Relaxed point defects in Sn9Nb6Ni8 (F-43m)

Each is one defect in a periodic cell, named by the atoms that it adds and removes. Nearby atoms may have rearranged, and its site needn't be the most stable one. Unless it was free, the lattice is the bulk crystal's, which may come from another functional.

One interstitial H atom (HNb12Ni16Sn18), relaxed in r2SCAN with the lattice free:
47
Lattice="-5.9702 -0.007 5.9825 5.9885 0.0112 6.0008 0.0183 11.9833 0.0042" pbc="T T T"
Sn -0.003 6.019 2.748
Nb 2.989 0.01 2.997
Nb -0.039 2.97 2.973
Sn 2.955 3.01 3.005
Sn -2.963 8.98 2.999
Nb 0.021 8.991 2.998
Sn 0.02 11.966 3.148
H -0.03 4.283 4.282
Ni -1.584 1.548 4.402
Ni 4.437 1.542 4.448
Ni -1.503 7.521 4.449
Ni 4.425 7.578 4.428
Ni 1.596 10.41 4.423
Ni 1.542 4.497 4.493
Sn -0.012 2.746 6.02
Nb -2.983 2.987 5.99
Nb 2.998 2.99 5.995
Sn -3.121 5.978 5.978
Sn 3.164 6.001 5.995
Sn -5.954 8.815 5.985
Nb -2.96 8.982 5.983
Nb 3.012 8.994 6.006
Sn 0.026 9.168 5.993
Sn -2.804 11.968 5.988
Sn 2.858 11.98 5.994
Sn 0.019 6.054 6.061
Ni -4.419 1.516 7.506
Ni -1.518 4.441 7.529
Ni 1.563 7.546 7.549
Ni -4.36 7.565 7.547
Ni 4.47 10.445 7.531
Ni 1.594 1.562 7.573
Ni 4.403 4.414 7.555
Ni -1.544 10.407 7.569
Sn 0.026 11.983 8.829
Nb -0.005 2.999 8.995
Sn 2.986 2.998 8.994
Nb -2.96 5.994 8.977
Nb 3.01 5.999 8.995
Sn -2.96 8.987 8.985
Nb 0.034 8.99 8.992
Nb 3.016 11.975 8.992
Sn 0.021 5.992 9.172
Ni 1.588 4.423 10.414
Ni 1.563 10.445 10.45
Sn 0.015 3.148 11.968
Sn 0.032 11.983 11.98
